Relaxed structures: P4/nmm ZrSiSe(001) on Fddd RuAl2(101)

6 cells of ZrSiSe(001) on 2 of RuAl2(101), with [110] along [10-1]; the film is strained by +4.0% and −2.5% in the plane and −0.6% along its normal. The learned potential PET-MAD placed the film on the substrate, for up to three pairs of terminations. DFT then relaxed up to 6 Å on each side of the interface, with the rest of the substrate held and the rest of the film rigid, and the same atoms of each slab alone.

The interface (88 Al, 44 Ru, 24 Se, 24 Si and 24 Zr atoms), relaxed in r2SCAN+rVV10:
204
Lattice="4.9759 0 0 0 15.9251 0 0 0 51.2" pbc="T T F"
Al 3.57 3.375 6.622
Al 1.078 6.576 6.623
Al 3.57 11.338 6.622
Al 1.078 14.538 6.623
Al 3.672 0.454 6.748
Al 3.672 8.416 6.748
Al 1.185 1.532 6.754
Al 1.185 9.495 6.754
Ru 1.101 4.008 6.955
Ru 3.585 5.936 6.958
Ru 1.101 11.97 6.955
Ru 3.585 13.899 6.958
Al 4.96 2.662 8.808
Al 2.472 7.287 8.806
Al 4.96 10.625 8.808
Al 2.472 15.25 8.806
Ru 0.026 0.015 8.895
Ru 2.513 1.968 8.902
Al 2.559 4.578 8.868
Al 0.072 5.37 8.867
Ru 0.026 7.978 8.895
Ru 2.513 9.931 8.902
Al 2.559 12.54 8.868
Al 0.072 13.333 8.867
Al 1.446 0.626 10.913
Al 3.934 1.363 10.915
Al 1.402 3.335 10.913
Al 3.888 6.616 10.913
Al 1.446 8.589 10.913
Al 3.934 9.326 10.915
Al 1.402 11.297 10.913
Al 3.888 14.579 10.913
Ru 3.897 3.982 10.955
Ru 1.408 5.967 10.957
Ru 3.897 11.945 10.955
Ru 1.408 13.93 10.957
Ru 2.791 0 12.996
Ru 0.303 1.991 12.996
Al 2.791 2.621 12.996
Al 0.303 4.611 12.996
Al 2.791 5.342 12.996
Al 0.303 7.332 12.996
Ru 2.791 7.963 12.996
Ru 0.303 9.953 12.996
Al 2.791 10.583 12.996
Al 0.303 12.574 12.996
Al 2.791 13.304 12.996
Al 0.303 15.295 12.996
Al 4.169 0.63 15.067
Al 1.681 1.36 15.067
Al 4.169 3.351 15.067
Ru 1.681 3.981 15.067
Ru 4.169 5.972 15.067
Al 1.681 6.602 15.067
Al 4.169 8.593 15.067
Al 1.681 9.323 15.067
Al 4.169 11.314 15.067
Ru 1.681 11.944 15.067
Ru 4.169 13.934 15.067
Al 1.681 14.565 15.067
Ru 0.572 0 17.138
Ru 3.06 1.991 17.138
Al 0.572 2.621 17.138
Al 3.06 4.611 17.138
Al 0.572 5.342 17.138
Al 3.06 7.332 17.138
Ru 0.572 7.963 17.138
Ru 3.06 9.953 17.138
Al 0.572 10.583 17.138
Al 3.06 12.574 17.138
Al 0.572 13.304 17.138
Al 3.06 15.295 17.138
Al 1.95 0.63 19.209
Al 4.438 1.36 19.209
Al 1.95 3.351 19.209
Ru 4.438 3.981 19.209
Ru 1.95 5.972 19.209
Al 4.438 6.602 19.209
Al 1.95 8.593 19.209
Al 4.438 9.323 19.209
Al 1.95 11.314 19.209
Ru 4.438 11.944 19.209
Ru 1.95 13.934 19.209
Al 4.438 14.565 19.209
Ru 3.329 0 21.281
Ru 0.841 1.991 21.281
Al 3.329 2.621 21.281
Al 0.841 4.611 21.281
Al 3.329 5.342 21.281
Al 0.841 7.332 21.281
Ru 3.329 7.963 21.281
Ru 0.841 9.953 21.281
Al 3.329 10.583 21.281
Al 0.841 12.574 21.281
Al 3.329 13.304 21.281
Al 0.841 15.295 21.281
Al 4.699 3.345 23.343
Ru 2.21 3.983 23.341
Ru 4.698 5.972 23.341
Al 2.212 6.609 23.343
Al 4.721 11.295 23.342
Al 2.233 14.584 23.343
Al 4.698 0.63 23.364
Al 2.21 1.373 23.358
Al 4.698 8.582 23.358
Al 2.21 9.325 23.364
Ru 2.232 11.94 23.355
Ru 4.72 13.94 23.355
Ru 3.565 1.996 25.432
Al 1.088 2.622 25.435
Al 3.604 4.636 25.38
Al 1.117 5.321 25.38
Al 3.576 7.334 25.435
Ru 1.078 7.96 25.432
Al 1.136 10.613 25.445
Al 3.651 12.588 25.392
Al 1.163 13.294 25.392
Al 3.624 15.269 25.445
Ru 1.105 0.023 25.466
Ru 3.593 9.933 25.466
Ru 0.019 3.965 27.382
Ru 2.507 5.993 27.382
Ru 0.114 11.944 27.397
Ru 2.602 13.939 27.397
Al 2.528 0.481 27.505
Al 4.899 1.476 27.508
Al 2.477 3.447 27.463
Al 4.965 6.511 27.463
Al 2.412 8.482 27.507
Al 0.04 9.477 27.505
Al 2.632 11.355 27.49
Al 0.145 14.527 27.49
Se 1.373 1.01 29.713
Se 3.917 3.629 29.701
Se 1.429 6.333 29.701
Se 3.861 8.952 29.714
Se 1.255 11.634 29.702
Se 3.743 14.254 29.702
Zr 1.38 3.669 30.731
Zr 3.868 6.294 30.731
Zr 3.805 11.613 30.73
Zr 1.317 14.275 30.73
Zr 3.857 1.001 30.777
Zr 1.369 8.961 30.777
Si 0.126 2.333 32.869
Si 2.607 2.333 32.871
Si 0.121 4.981 32.871
Si 2.609 4.982 32.871
Si 0.119 7.63 32.871
Si 2.614 7.63 32.869
Si 0.097 10.293 32.871
Si 2.588 10.294 32.875
Si 0.092 12.941 32.873
Si 2.58 12.947 32.873
Si 0.1 15.594 32.875
Si 2.585 15.595 32.871
Zr 1.354 1 35.015
Zr 3.842 3.654 35.015
Zr 1.354 6.308 35.015
Zr 3.842 8.962 35.015
Zr 1.354 11.617 35.015
Zr 3.842 14.271 35.015
Se 3.842 0.999 36.041
Se 1.354 3.653 36.041
Se 3.842 6.308 36.041
Se 1.354 8.962 36.041
Se 3.842 11.616 36.041
Se 1.354 14.27 36.041
Se 1.352 1 38.175
Se 3.84 3.654 38.175
Se 1.352 6.309 38.175
Se 3.84 8.963 38.175
Se 1.352 11.617 38.175
Se 3.84 14.271 38.175
Zr 3.841 0.999 39.202
Zr 1.353 3.653 39.202
Zr 3.841 6.307 39.202
Zr 1.353 8.962 39.202
Zr 3.841 11.616 39.202
Zr 1.353 14.27 39.202
Si 0.109 2.328 41.346
Si 2.594 2.32 41.348
Si 0.106 4.974 41.348
Si 2.597 4.982 41.346
Si 0.109 7.636 41.346
Si 2.594 7.628 41.348
Si 0.106 10.282 41.348
Si 2.597 10.291 41.346
Si 0.109 12.945 41.346
Si 2.594 12.937 41.348
Si 0.106 15.591 41.348
Si 2.597 15.599 41.346
Zr 1.349 0.994 43.484
Zr 3.837 3.649 43.484
Zr 1.349 6.303 43.484
Zr 3.837 8.957 43.484
Zr 1.349 11.611 43.484
Zr 3.837 14.265 43.484
Se 3.836 0.995 44.61
Se 1.348 3.65 44.61
Se 3.836 6.304 44.61
Se 1.348 8.958 44.61
Se 3.836 11.612 44.61
Se 1.348 14.266 44.61

The strained slab of P4/nmm ZrSiSe(001) alone (24 Se, 24 Si and 24 Zr atoms), relaxed in r2SCAN+rVV10:
72
Lattice="4.9759 0 0 0 15.9251 0 0 0 28.8" pbc="T T F"
Se 1.313 1.004 6.896
Se 3.801 3.657 6.896
Se 1.313 6.312 6.897
Se 3.8 8.966 6.896
Se 1.313 11.621 6.896
Se 3.801 14.274 6.896
Zr 3.802 1.004 8.024
Zr 1.314 3.657 8.024
Zr 3.802 6.313 8.024
Zr 1.313 8.966 8.024
Zr 3.802 11.62 8.024
Zr 1.314 14.274 8.024
Si 0.073 2.327 10.163
Si 2.56 2.332 10.164
Si 0.072 4.986 10.164
Si 2.56 4.981 10.163
Si 0.072 7.636 10.163
Si 2.559 7.64 10.164
Si 0.072 10.294 10.164
Si 2.56 10.289 10.163
Si 0.072 12.944 10.163
Si 2.559 12.948 10.165
Si 0.072 15.603 10.164
Si 2.56 15.598 10.163
Zr 1.317 1.001 12.309
Zr 3.805 3.655 12.309
Zr 1.317 6.31 12.309
Zr 3.805 8.964 12.309
Zr 1.317 11.618 12.309
Zr 3.805 14.272 12.309
Se 3.805 1.001 13.336
Se 1.318 3.655 13.336
Se 3.805 6.309 13.336
Se 1.318 8.963 13.336
Se 3.805 11.617 13.336
Se 1.318 14.271 13.336
Se 1.316 1.001 15.47
Se 3.804 3.656 15.47
Se 1.316 6.31 15.47
Se 3.804 8.964 15.47
Se 1.316 11.618 15.47
Se 3.804 14.272 15.47
Zr 3.804 1 16.497
Zr 1.316 3.655 16.497
Zr 3.804 6.309 16.497
Zr 1.316 8.963 16.497
Zr 3.804 11.617 16.497
Zr 1.316 14.271 16.497
Si 0.073 2.329 18.64
Si 2.558 2.321 18.642
Si 0.07 4.975 18.642
Si 2.561 4.984 18.64
Si 0.073 7.638 18.64
Si 2.558 7.63 18.642
Si 0.07 10.284 18.642
Si 2.561 10.292 18.64
Si 0.073 12.946 18.64
Si 2.558 12.938 18.642
Si 0.07 15.592 18.642
Si 2.561 15.6 18.64
Zr 1.313 0.996 20.779
Zr 3.8 3.65 20.779
Zr 1.313 6.304 20.779
Zr 3.8 8.958 20.779
Zr 1.313 11.613 20.779
Zr 3.8 14.267 20.779
Se 3.799 0.997 21.905
Se 1.311 3.651 21.905
Se 3.799 6.305 21.905
Se 1.311 8.959 21.905
Se 3.799 11.613 21.905
Se 1.311 14.268 21.905
